Relaxed structures from a DFT study of Ir on Ta's site at the coherent twin boundary on (112) in Ta (Im-3m)

They can include metastable forms and reference structures, such as a clean host or a free molecule. Learned potentials proposed many of the starting structures, and made any amorphous part.

A guest at one site (IrTa155), relaxed in r2SCAN with the slip held:
156
Lattice="0 -9.348 0 8.5867 4.674 0 0 0 35.1495" pbc="T T T"
Ta 0.498 -7.011 0.669
Ta 3.359 -7.011 0.665
Ta 0.498 -2.337 0.673
Ta 3.359 -2.337 0.669
Ta 6.222 -2.337 0.667
Ta 6.223 2.337 0.669
Ta 2.409 -4.674 2.022
Ta 5.273 -4.672 2.015
Ta 8.134 -4.671 2.02
Ta 2.409 0 2.022
Ta 5.273 -0.002 2.015
Ta 8.134 -0.003 2.02
Ta 1.45 -7.011 3.368
Ta 1.455 -2.337 3.374
Ta 4.314 -2.337 3.372
Ta 7.178 -2.337 3.381
Ta 4.317 2.337 3.355
Ta 7.181 2.337 3.37
Ta 0.496 -4.678 4.733
Ta 3.358 -4.675 4.728
Ta 6.217 -4.67 4.718
Ta 0.496 0.004 4.733
Ta 3.358 0.001 4.728
Ta 6.217 -0.003 4.718
Ta 2.417 -7.011 6.044
Ta 2.387 -2.337 6.086
Ta 5.259 -2.337 6.083
Ta 8.127 -2.337 6.096
Ta 5.241 2.337 6.059
Ta 8.122 2.337 6.083
Ta 1.419 -4.701 7.387
Ta 4.284 -4.689 7.386
Ta 7.149 -4.704 7.357
Ta 1.419 0.027 7.387
Ta 4.284 0.015 7.386
Ta 7.149 0.03 7.357
Ir 0.57 -7.011 8.684
Ta 3.372 -7.011 8.769
Ta 0.589 -2.337 8.787
Ta 3.469 -2.337 8.777
Ta 6.383 -2.337 8.764
Ta 6.286 2.337 8.775
Ta 2.003 -4.688 10.117
Ta 4.873 -4.677 10.112
Ta 7.729 -4.677 10.094
Ta 2.003 0.014 10.117
Ta 4.873 0.003 10.112
Ta 7.729 0.003 10.094
Ta 0.013 -7.011 11.431
Ta 2.872 -7.011 11.54
Ta -0.001 -2.337 11.507
Ta 2.863 -2.337 11.504
Ta 5.742 -2.337 11.491
Ta 5.718 2.337 11.531
Ta 0.949 -4.684 12.793
Ta 3.817 -4.67 12.814
Ta 6.685 -4.665 12.815
Ta 0.949 0.01 12.793
Ta 3.817 -0.004 12.814
Ta 6.685 -0.009 12.815
Ta 1.919 -7.011 14.163
Ta 1.93 -2.337 14.159
Ta 4.793 -2.337 14.169
Ta 7.659 -2.337 14.15
Ta 4.786 2.337 14.182
Ta 7.652 2.337 14.162
Ta 0.023 -4.677 15.511
Ta 2.887 -4.673 15.516
Ta 5.75 -4.672 15.522
Ta 0.023 0.003 15.511
Ta 2.887 -0.001 15.516
Ta 5.75 -0.002 15.522
Ta 0.975 -7.011 16.862
Ta 3.841 -7.011 16.874
Ta 0.979 -2.337 16.861
Ta 3.837 -2.337 16.871
Ta 6.698 -2.337 16.871
Ta 6.705 2.337 16.864
Ta 1.928 -4.674 18.215
Ta 4.791 -4.672 18.223
Ta 7.653 -4.673 18.22
Ta 1.928 0 18.215
Ta 4.791 -0.002 18.223
Ta 7.653 -0.001 18.22
Ta 0.016 -7.011 19.569
Ta 2.879 -7.011 19.571
Ta 0.016 -2.337 19.567
Ta 2.876 -2.337 19.572
Ta 5.739 -2.337 19.572
Ta 5.742 2.337 19.571
Ta 0.969 -4.674 20.919
Ta 3.832 -4.675 20.923
Ta 6.694 -4.674 20.923
Ta 0.969 0 20.919
Ta 3.832 0.001 20.923
Ta 6.694 0 20.923
Ta 1.93 -7.011 22.271
Ta 1.928 -2.337 22.273
Ta 4.791 -2.337 22.274
Ta 7.655 -2.337 22.273
Ta 4.792 2.337 22.274
Ta 7.653 2.337 22.274
Ta 0.033 -4.674 23.628
Ta 2.895 -4.674 23.629
Ta 5.757 -4.674 23.63
Ta 0.033 0 23.628
Ta 2.895 0 23.629
Ta 5.757 0 23.63
Ta 0.984 -7.011 24.938
Ta 3.846 -7.011 24.938
Ta 0.984 -2.337 24.938
Ta 3.847 -2.337 24.938
Ta 6.709 -2.337 24.938
Ta 6.709 2.337 24.939
Ta 1.84 -4.674 26.342
Ta 4.702 -4.674 26.343
Ta 7.565 -4.674 26.342
Ta 1.84 0 26.342
Ta 4.702 0 26.343
Ta 7.565 0 26.342
Ta 0.407 -7.011 27.693
Ta 3.27 -7.011 27.692
Ta 0.408 -2.337 27.693
Ta 3.27 -2.337 27.693
Ta 6.132 -2.337 27.692
Ta 6.132 2.337 27.693
Ta 2.414 -4.674 29.097
Ta 5.276 -4.674 29.098
Ta 8.139 -4.674 29.098
Ta 2.414 0 29.097
Ta 5.276 0 29.098
Ta 8.139 0 29.098
Ta 1.463 -7.011 30.408
Ta 1.463 -2.337 30.407
Ta 4.326 -2.337 30.406
Ta 7.188 -2.337 30.405
Ta 4.325 2.337 30.406
Ta 7.187 2.337 30.406
Ta 0.498 -4.673 31.763
Ta 3.36 -4.674 31.762
Ta 6.223 -4.674 31.762
Ta 0.498 -0.001 31.763
Ta 3.36 0 31.762
Ta 6.223 0 31.762
Ta 2.403 -7.011 33.115
Ta 2.402 -2.337 33.115
Ta 5.264 -2.337 33.114
Ta 8.127 -2.337 33.114
Ta 5.265 2.337 33.114
Ta 8.127 2.337 33.115
Ta 1.446 -4.673 34.466
Ta 4.309 -4.672 34.462
Ta 7.17 -4.673 34.465
Ta 1.446 -0.001 34.466
Ta 4.309 -0.002 34.462
Ta 7.17 -0.001 34.465

A guest at one site (IrTa155), relaxed in r2SCAN with the slip held:
156
Lattice="0 -9.348 0 8.5867 4.674 0 0 0 35.1495" pbc="T T T"
Ta 0.496 -7.013 0.664
Ta 3.359 -7.011 0.668
Ta 0.496 -2.335 0.664
Ta 3.359 -2.337 0.668
Ta 6.223 -2.337 0.666
Ta 6.223 2.337 0.666
Ta 2.413 -4.674 2.02
Ta 5.268 -4.674 2.022
Ta 8.13 -4.674 2.022
Ta 2.4 0 2.02
Ta 5.268 0 2.002
Ta 8.136 0 2.021
Ta 1.45 -7.012 3.371
Ta 1.45 -2.336 3.371
Ta 4.313 -2.331 3.375
Ta 7.177 -2.342 3.371
Ta 4.313 2.331 3.375
Ta 7.177 2.342 3.371
Ta 0.495 -4.674 4.718
Ta 3.356 -4.674 4.725
Ta 6.233 -4.674 4.726
Ta 0.51 0 4.729
Ta 3.358 0 4.688
Ta 6.192 0 4.703
Ta 8.104 -2.32 6.046
Ta 8.104 2.32 6.046
Ta 2.381 -7.033 6.068
Ta 2.381 -2.315 6.068
Ta 5.248 -2.335 6.073
Ta 5.248 2.335 6.073
Ir 1.437 0 7.34
Ta 1.442 -4.674 7.365
Ta 4.307 -4.674 7.368
Ta 7.212 -4.674 7.377
Ta 4.254 0 7.377
Ta 7.158 0 7.357
Ta 0.585 -7.024 8.729
Ta 0.585 -2.324 8.729
Ta 3.448 -7.007 8.777
Ta 3.448 -2.341 8.777
Ta 6.319 -2.335 8.764
Ta 6.319 2.335 8.764
Ta 2.018 -4.674 10.105
Ta 4.882 -4.674 10.121
Ta 7.71 -4.674 10.13
Ta 2.014 0 10.073
Ta 4.889 0 10.098
Ta 7.767 0 10.095
Ta 0.011 -7.015 11.493
Ta 2.868 -7.025 11.507
Ta 0.011 -2.333 11.493
Ta 2.868 -2.323 11.507
Ta 5.733 -2.337 11.512
Ta 5.733 2.337 11.512
Ta 0.957 -4.674 12.809
Ta 3.819 -4.674 12.819
Ta 6.682 -4.674 12.822
Ta 0.968 0 12.801
Ta 3.829 0 12.804
Ta 6.691 0 12.819
Ta 1.929 -7.012 14.165
Ta 1.929 -2.336 14.165
Ta 4.79 -2.336 14.172
Ta 7.655 -2.337 14.167
Ta 4.79 2.336 14.172
Ta 7.655 2.337 14.167
Ta 0.022 -4.674 15.519
Ta 2.886 -4.674 15.524
Ta 5.75 -4.674 15.523
Ta 0.026 0 15.515
Ta 2.885 0 15.52
Ta 5.747 0 15.525
Ta 0.977 -7.011 16.868
Ta 3.839 -7.012 16.873
Ta 0.977 -2.337 16.868
Ta 3.839 -2.336 16.873
Ta 6.702 -2.337 16.873
Ta 6.702 2.337 16.873
Ta 1.927 -4.674 18.219
Ta 4.79 -4.674 18.222
Ta 7.651 -4.674 18.223
Ta 1.926 0 18.221
Ta 4.789 0 18.224
Ta 7.651 0 18.223
Ta 0.013 -7.011 19.574
Ta 2.875 -7.011 19.574
Ta 0.013 -2.337 19.574
Ta 2.875 -2.337 19.574
Ta 5.738 -2.337 19.574
Ta 5.738 2.337 19.574
Ta 0.967 -4.674 20.923
Ta 3.829 -4.674 20.925
Ta 6.691 -4.674 20.925
Ta 0.966 0 20.924
Ta 3.829 0 20.926
Ta 6.692 0 20.926
Ta 1.926 -7.011 22.275
Ta 1.926 -2.337 22.275
Ta 4.788 -2.337 22.276
Ta 7.65 -2.337 22.277
Ta 4.788 2.337 22.276
Ta 7.65 2.337 22.277
Ta 0.029 -4.674 23.631
Ta 2.89 -4.674 23.631
Ta 5.753 -4.674 23.632
Ta 0.029 0 23.632
Ta 2.891 0 23.631
Ta 5.753 0 23.632
Ta 0.98 -7.011 24.94
Ta 3.843 -7.011 24.94
Ta 0.98 -2.337 24.94
Ta 3.843 -2.337 24.94
Ta 6.705 -2.337 24.94
Ta 6.705 2.337 24.94
Ta 1.836 -4.674 26.345
Ta 4.698 -4.674 26.345
Ta 7.561 -4.674 26.345
Ta 1.836 0 26.344
Ta 4.698 0 26.345
Ta 7.56 0 26.344
Ta 0.407 -7.011 27.696
Ta 3.269 -7.011 27.694
Ta 0.407 -2.337 27.696
Ta 3.269 -2.337 27.694
Ta 6.131 -2.337 27.695
Ta 6.131 2.337 27.695
Ta 2.413 -4.674 29.098
Ta 5.277 -4.674 29.099
Ta 8.138 -4.674 29.098
Ta 2.413 0 29.098
Ta 5.276 0 29.098
Ta 8.137 0 29.098
Ta 1.463 -7.01 30.408
Ta 1.463 -2.338 30.408
Ta 4.325 -2.337 30.407
Ta 7.188 -2.337 30.407
Ta 4.325 2.337 30.407
Ta 7.188 2.337 30.407
Ta 0.498 -4.674 31.764
Ta 3.361 -4.674 31.763
Ta 6.222 -4.674 31.764
Ta 0.5 0 31.761
Ta 3.362 0 31.763
Ta 6.223 0 31.763
Ta 2.399 -7.011 33.114
Ta 2.399 -2.337 33.114
Ta 5.262 -2.338 33.112
Ta 8.124 -2.338 33.114
Ta 5.262 2.338 33.112
Ta 8.124 2.338 33.114
Ta 1.449 -4.674 34.469
Ta 4.309 -4.674 34.466
Ta 7.17 -4.674 34.466
Ta 1.446 0 34.465
Ta 4.309 0 34.463
Ta 7.172 0 34.468

A guest at one site (IrTa155), relaxed in r2SCAN with the slip held:
156
Lattice="0 -9.348 0 8.5867 4.674 0 0 0 35.1495" pbc="T T T"
Ta 0.501 -7.011 0.683
Ta 3.355 -7.011 0.673
Ta 0.499 -2.337 0.671
Ta 3.363 -2.337 0.673
Ta 6.221 -2.337 0.673
Ta 6.22 2.337 0.652
Ta 2.407 -4.677 2.031
Ta 5.267 -4.68 2.024
Ta 8.131 -4.669 2.019
Ta 2.407 0.003 2.031
Ta 5.267 0.006 2.024
Ta 8.131 -0.005 2.019
Ta 4.318 2.337 3.339
Ta 1.466 -7.011 3.403
Ta 1.446 -2.337 3.374
Ta 4.306 -2.337 3.376
Ta 7.186 -2.337 3.375
Ta 7.153 2.337 3.351
Ta 0.478 -4.657 4.697
Ta 3.346 -4.698 4.723
Ta 6.212 -4.675 4.713
Ta 0.478 -0.017 4.697
Ta 3.346 0.024 4.723
Ta 6.212 0.001 4.713
Ir 2.391 -7.011 6.04
Ta 5.22 2.337 6.05
Ta 2.394 -2.337 6.057
Ta 5.262 -2.337 6.059
Ta 8.15 -2.337 6.053
Ta 8.106 2.337 6.055
Ta 1.446 -4.692 7.337
Ta 1.446 0.018 7.337
Ta 4.305 -4.667 7.37
Ta 7.168 -4.675 7.36
Ta 4.305 -0.007 7.37
Ta 7.168 0.001 7.36
Ta 3.411 -7.011 8.72
Ta 6.276 2.337 8.743
Ta 0.577 -7.011 8.771
Ta 0.576 -2.337 8.75
Ta 3.443 -2.337 8.751
Ta 6.332 -2.337 8.764
Ta 2.022 -4.683 10.089
Ta 4.881 -4.673 10.093
Ta 7.748 -4.679 10.103
Ta 2.022 0.009 10.089
Ta 4.881 -0.001 10.093
Ta 7.748 0.005 10.103
Ta 0.01 -7.011 11.51
Ta 2.872 -7.011 11.498
Ta 0.012 -2.337 11.507
Ta 2.873 -2.337 11.502
Ta 5.734 -2.337 11.51
Ta 5.737 2.337 11.505
Ta 0.966 -4.674 12.815
Ta 3.826 -4.675 12.811
Ta 6.688 -4.674 12.818
Ta 0.966 0 12.815
Ta 3.826 0.001 12.811
Ta 6.688 0 12.818
Ta 1.931 -7.011 14.164
Ta 1.929 -2.337 14.169
Ta 4.79 -2.337 14.171
Ta 7.653 -2.337 14.173
Ta 4.791 2.337 14.168
Ta 7.652 2.337 14.169
Ta 0.022 -4.673 15.523
Ta 2.884 -4.674 15.519
Ta 5.746 -4.674 15.521
Ta 0.022 -0.001 15.523
Ta 2.884 0 15.519
Ta 5.746 0 15.521
Ta 0.976 -7.011 16.871
Ta 3.838 -7.011 16.87
Ta 0.977 -2.337 16.871
Ta 3.839 -2.337 16.87
Ta 6.702 -2.337 16.872
Ta 6.701 2.337 16.873
Ta 1.925 -4.674 18.223
Ta 4.787 -4.674 18.222
Ta 7.65 -4.674 18.223
Ta 1.925 0 18.223
Ta 4.787 0 18.222
Ta 7.65 0 18.223
Ta 0.01 -7.011 19.574
Ta 2.872 -7.011 19.575
Ta 0.011 -2.337 19.575
Ta 2.873 -2.337 19.575
Ta 5.735 -2.337 19.575
Ta 5.735 2.337 19.576
Ta 0.966 -4.674 20.926
Ta 3.828 -4.674 20.926
Ta 6.69 -4.674 20.926
Ta 0.966 0 20.926
Ta 3.828 0 20.926
Ta 6.69 0 20.926
Ta 1.925 -7.011 22.277
Ta 1.925 -2.337 22.277
Ta 4.787 -2.337 22.277
Ta 7.65 -2.337 22.277
Ta 4.787 2.337 22.277
Ta 7.649 2.337 22.277
Ta 0.028 -4.674 23.633
Ta 2.891 -4.674 23.633
Ta 5.753 -4.674 23.633
Ta 0.028 0 23.633
Ta 2.891 0 23.633
Ta 5.753 0 23.633
Ta 0.98 -7.011 24.942
Ta 3.842 -7.011 24.942
Ta 0.981 -2.337 24.942
Ta 3.843 -2.337 24.941
Ta 6.705 -2.337 24.941
Ta 6.705 2.337 24.942
Ta 1.837 -4.674 26.347
Ta 4.699 -4.674 26.346
Ta 7.561 -4.674 26.346
Ta 1.837 0 26.347
Ta 4.699 0 26.346
Ta 7.561 0 26.346
Ta 0.408 -7.011 27.696
Ta 3.27 -7.011 27.699
Ta 0.408 -2.337 27.697
Ta 3.27 -2.337 27.696
Ta 6.132 -2.337 27.696
Ta 6.133 2.337 27.696
Ta 2.416 -4.673 29.102
Ta 5.277 -4.674 29.1
Ta 8.141 -4.674 29.101
Ta 2.416 -0.001 29.102
Ta 5.277 0 29.1
Ta 8.141 0 29.101
Ta 1.466 -7.011 30.409
Ta 1.467 -2.337 30.412
Ta 4.328 -2.337 30.409
Ta 7.19 -2.337 30.409
Ta 4.329 2.337 30.41
Ta 7.191 2.337 30.409
Ta 0.501 -4.675 31.766
Ta 3.363 -4.673 31.767
Ta 6.225 -4.673 31.763
Ta 0.501 0.001 31.766
Ta 3.363 0 31.767
Ta 6.225 -0.001 31.763
Ta 2.402 -7.011 33.119
Ta 2.406 -2.337 33.122
Ta 5.265 -2.337 33.116
Ta 8.127 -2.337 33.116
Ta 5.265 2.337 33.111
Ta 8.129 2.337 33.117
Ta 1.447 -4.677 34.47
Ta 4.31 -4.674 34.469
Ta 7.174 -4.673 34.463
Ta 1.447 0.003 34.47
Ta 4.31 0 34.469
Ta 7.174 -0.001 34.463

A guest at one site (IrTa155), relaxed in r2SCAN with the slip held:
156
Lattice="0 -9.348 0 8.5867 4.674 0 0 0 35.1495" pbc="T T T"
Ta 0.477 -6.993 0.651
Ta 3.344 -7.039 0.679
Ta 0.477 -2.355 0.651
Ta 3.344 -2.309 0.679
Ta 6.209 -2.337 0.667
Ta 6.209 2.337 0.667
Ta 2.406 -4.674 2.004
Ta 5.276 -4.674 2.006
Ta 8.168 -4.674 2.008
Ir 2.403 0 2.001
Ta 5.234 0 2.001
Ta 8.125 0 2.002
Ta 1.465 -7.039 3.329
Ta 1.465 -2.309 3.329
Ta 7.189 -2.338 3.344
Ta 7.189 2.338 3.344
Ta 4.333 -2.354 3.358
Ta 4.333 2.354 3.358
Ta 0.505 -4.674 4.68
Ta 3.363 -4.674 4.685
Ta 6.242 -4.674 4.701
Ta 0.495 0 4.714
Ta 3.355 0 4.653
Ta 6.216 0 4.681
Ta 2.401 -7.017 6.029
Ta 2.401 -2.331 6.029
Ta 5.26 -2.334 6.037
Ta 8.124 -2.342 6.037
Ta 5.26 2.334 6.037
Ta 8.124 2.342 6.037
Ta 1.442 -4.674 7.346
Ta 4.303 -4.674 7.345
Ta 1.45 0 7.342
Ta 4.304 0 7.341
Ta 7.17 0 7.346
Ta 7.168 -4.674 7.363
Ta 0.586 -7.012 8.75
Ta 3.447 -7.013 8.752
Ta 0.586 -2.336 8.75
Ta 3.447 -2.335 8.752
Ta 6.308 -2.336 8.755
Ta 6.308 2.336 8.755
Ta 2.018 -4.674 10.103
Ta 4.88 -4.674 10.101
Ta 7.74 -4.674 10.108
Ta 2.015 0 10.099
Ta 4.881 0 10.107
Ta 7.742 0 10.1
Ta 0.01 -7.01 11.508
Ta 2.872 -7.012 11.507
Ta 0.01 -2.338 11.508
Ta 2.872 -2.336 11.507
Ta 5.734 -2.337 11.51
Ta 5.734 2.337 11.51
Ta 0.961 -4.674 12.816
Ta 3.823 -4.674 12.816
Ta 6.686 -4.674 12.819
Ta 0.962 0 12.816
Ta 3.824 0 12.817
Ta 6.686 0 12.816
Ta 1.926 -7.011 14.172
Ta 1.926 -2.337 14.172
Ta 4.788 -2.337 14.173
Ta 7.651 -2.337 14.173
Ta 4.788 2.337 14.173
Ta 7.651 2.337 14.173
Ta 0.022 -4.674 15.524
Ta 2.884 -4.674 15.524
Ta 5.747 -4.674 15.525
Ta 0.023 0 15.524
Ta 2.885 0 15.525
Ta 5.747 0 15.525
Ta 0.977 -7.011 16.876
Ta 3.839 -7.011 16.876
Ta 0.977 -2.337 16.876
Ta 3.839 -2.337 16.876
Ta 6.702 -2.337 16.876
Ta 6.702 2.337 16.876
Ta 1.926 -4.674 18.228
Ta 4.788 -4.674 18.227
Ta 7.651 -4.674 18.228
Ta 1.926 0 18.228
Ta 4.788 0 18.228
Ta 7.651 0 18.227
Ta 0.013 -7.011 19.58
Ta 2.875 -7.011 19.58
Ta 0.013 -2.337 19.58
Ta 2.875 -2.337 19.58
Ta 5.737 -2.337 19.58
Ta 5.737 2.337 19.58
Ta 0.968 -4.674 20.931
Ta 3.83 -4.674 20.931
Ta 6.693 -4.674 20.931
Ta 0.968 0 20.931
Ta 3.83 0 20.931
Ta 6.693 0 20.93
Ta 1.927 -7.011 22.283
Ta 1.927 -2.337 22.283
Ta 4.789 -2.337 22.282
Ta 7.651 -2.337 22.282
Ta 4.789 2.337 22.282
Ta 7.651 2.337 22.282
Ta 0.031 -4.674 23.639
Ta 2.892 -4.674 23.639
Ta 5.755 -4.674 23.638
Ta 0.03 0 23.639
Ta 2.892 0 23.639
Ta 5.755 0 23.637
Ta 0.982 -7.011 24.948
Ta 3.844 -7.011 24.948
Ta 0.982 -2.337 24.948
Ta 3.844 -2.337 24.948
Ta 6.706 -2.337 24.947
Ta 6.706 2.337 24.947
Ta 1.836 -4.674 26.354
Ta 4.697 -4.674 26.352
Ta 7.559 -4.674 26.353
Ta 1.837 0 26.353
Ta 4.699 0 26.351
Ta 7.561 0 26.352
Ta 0.405 -7.013 27.703
Ta 3.266 -7.011 27.703
Ta 0.405 -2.335 27.703
Ta 3.266 -2.337 27.703
Ta 6.129 -2.338 27.7
Ta 6.129 2.338 27.7
Ta 2.412 -4.674 29.112
Ta 5.273 -4.674 29.107
Ta 8.137 -4.674 29.109
Ta 2.411 0 29.11
Ta 5.273 0 29.103
Ta 8.136 0 29.108
Ta 1.46 -7.014 30.418
Ta 1.46 -2.334 30.418
Ta 4.322 -2.338 30.417
Ta 7.186 -2.338 30.412
Ta 4.322 2.338 30.417
Ta 7.186 2.338 30.412
Ta 0.496 -4.674 31.773
Ta 3.359 -4.674 31.775
Ta 6.218 -4.674 31.773
Ta 0.497 0 31.785
Ta 3.353 0 31.774
Ta 6.218 0 31.755
Ta 2.394 -7.015 33.133
Ta 2.394 -2.333 33.133
Ta 5.256 -2.33 33.126
Ta 8.119 -2.341 33.121
Ta 5.256 2.33 33.126
Ta 8.119 2.341 33.121
Ta 4.311 0 34.444
Ta 1.438 -4.674 34.475
Ta 4.297 -4.674 34.477
Ta 7.177 -4.674 34.475
Ta 1.454 0 34.503
Ta 7.144 0 34.456

A guest at one site (IrTa155), relaxed in r2SCAN with the slip held:
156
Lattice="0 -9.348 0 8.5867 4.674 0 0 0 35.1495" pbc="T T T"
Ir 0.495 -7.011 0.655
Ta 3.322 -7.011 0.652
Ta 0.495 -2.337 0.655
Ta 3.365 -2.337 0.655
Ta 6.255 -2.337 0.657
Ta 6.212 2.337 0.654
Ta 2.425 -4.654 2.006
Ta 5.28 -4.673 1.992
Ta 8.145 -4.646 1.982
Ta 2.425 -0.02 2.006
Ta 5.28 -0.001 1.992
Ta 8.145 -0.028 1.982
Ta 1.444 -7.011 3.305
Ta 1.459 -2.337 3.335
Ta 4.309 2.337 3.334
Ta 7.188 2.337 3.332
Ta 4.339 -2.337 3.352
Ta 7.174 -2.337 3.363
Ta 0.501 -4.678 4.675
Ta 3.361 -4.678 4.685
Ta 6.225 -4.668 4.683
Ta 0.501 0.004 4.675
Ta 3.361 0.004 4.685
Ta 6.225 -0.006 4.683
Ta 2.393 -7.011 6.03
Ta 2.392 -2.337 6.039
Ta 8.123 -2.337 6.037
Ta 5.257 2.337 6.041
Ta 8.116 2.337 6.037
Ta 5.257 -2.337 6.055
Ta 1.442 -4.675 7.349
Ta 7.168 -4.673 7.349
Ta 1.442 0.001 7.349
Ta 7.168 -0.001 7.349
Ta 4.303 -4.674 7.354
Ta 4.303 0 7.354
Ta 0.583 -2.337 8.75
Ta 0.586 -7.011 8.752
Ta 3.447 -7.011 8.754
Ta 3.445 -2.337 8.753
Ta 6.31 -2.337 8.759
Ta 6.31 2.337 8.755
Ta 2.016 -4.675 10.105
Ta 4.878 -4.675 10.107
Ta 7.74 -4.674 10.104
Ta 2.016 0.001 10.105
Ta 4.878 0.001 10.107
Ta 7.74 0 10.104
Ta 0.01 -7.011 11.509
Ta 2.872 -7.011 11.51
Ta 0.009 -2.337 11.507
Ta 2.871 -2.337 11.509
Ta 5.734 -2.337 11.51
Ta 5.734 2.337 11.509
Ta 0.96 -4.674 12.818
Ta 3.822 -4.674 12.818
Ta 6.684 -4.674 12.819
Ta 0.96 0 12.818
Ta 3.822 0 12.818
Ta 6.684 0 12.819
Ta 1.925 -7.011 14.174
Ta 1.925 -2.337 14.174
Ta 4.788 -2.337 14.175
Ta 7.65 -2.337 14.174
Ta 4.788 2.337 14.175
Ta 7.65 2.337 14.174
Ta 0.022 -4.674 15.526
Ta 2.884 -4.674 15.526
Ta 5.746 -4.674 15.526
Ta 0.022 0 15.526
Ta 2.884 0 15.526
Ta 5.746 0 15.526
Ta 0.977 -7.011 16.877
Ta 3.84 -7.011 16.877
Ta 0.977 -2.337 16.877
Ta 3.839 -2.337 16.877
Ta 6.702 -2.337 16.877
Ta 6.702 2.337 16.877
Ta 1.927 -4.674 18.229
Ta 4.789 -4.674 18.229
Ta 7.651 -4.674 18.229
Ta 1.927 0 18.229
Ta 4.789 0 18.229
Ta 7.651 0 18.229
Ta 0.013 -7.011 19.582
Ta 2.876 -7.011 19.582
Ta 0.014 -2.337 19.582
Ta 2.876 -2.337 19.582
Ta 5.738 -2.337 19.582
Ta 5.738 2.337 19.582
Ta 0.969 -4.674 20.932
Ta 3.831 -4.674 20.932
Ta 6.694 -4.674 20.932
Ta 0.969 0 20.932
Ta 3.831 0 20.932
Ta 6.694 0 20.932
Ta 1.927 -7.011 22.285
Ta 1.927 -2.337 22.285
Ta 4.79 -2.337 22.284
Ta 7.652 -2.337 22.284
Ta 4.79 2.337 22.284
Ta 7.652 2.337 22.285
Ta 0.031 -4.674 23.641
Ta 2.893 -4.674 23.64
Ta 5.756 -4.674 23.64
Ta 0.031 0 23.641
Ta 2.893 0 23.64
Ta 5.756 0 23.64
Ta 0.981 -7.011 24.95
Ta 3.843 -7.011 24.948
Ta 3.844 -2.337 24.95
Ta 6.705 -2.337 24.949
Ta 6.706 2.337 24.949
Ta 0.981 -2.337 24.951
Ta 1.838 -4.674 26.355
Ta 4.7 -4.673 26.352
Ta 7.562 -4.673 26.354
Ta 1.838 0 26.355
Ta 4.7 -0.001 26.352
Ta 7.562 -0.001 26.354
Ta 0.405 -7.011 27.706
Ta 3.267 -7.011 27.7
Ta 0.408 -2.337 27.709
Ta 3.268 -2.337 27.703
Ta 6.131 -2.337 27.705
Ta 6.132 2.337 27.706
Ta 2.409 -4.675 29.11
Ta 5.274 -4.674 29.105
Ta 8.135 -4.673 29.11
Ta 2.409 0.001 29.11
Ta 5.274 0 29.105
Ta 8.135 -0.001 29.11
Ta 1.454 -7.011 30.422
Ta 1.461 -2.337 30.421
Ta 4.32 -2.337 30.418
Ta 7.184 -2.337 30.429
Ta 4.32 2.337 30.403
Ta 7.185 2.337 30.419
Ta 0.49 -4.678 31.784
Ta 3.352 -4.68 31.776
Ta 6.216 -4.67 31.774
Ta 0.49 0.004 31.784
Ta 3.352 0.006 31.776
Ta 6.216 -0.004 31.774
Ta 2.404 -7.011 33.096
Ta 2.39 -2.337 33.127
Ta 5.269 -2.337 33.124
Ta 5.239 2.337 33.107
Ta 8.119 2.337 33.123
Ta 8.133 -2.337 33.154
Ta 1.433 -4.702 34.477
Ta 4.297 -4.675 34.466
Ta 7.152 -4.694 34.453
Ta 1.433 0.028 34.477
Ta 4.297 0.001 34.466
Ta 7.152 0.02 34.453
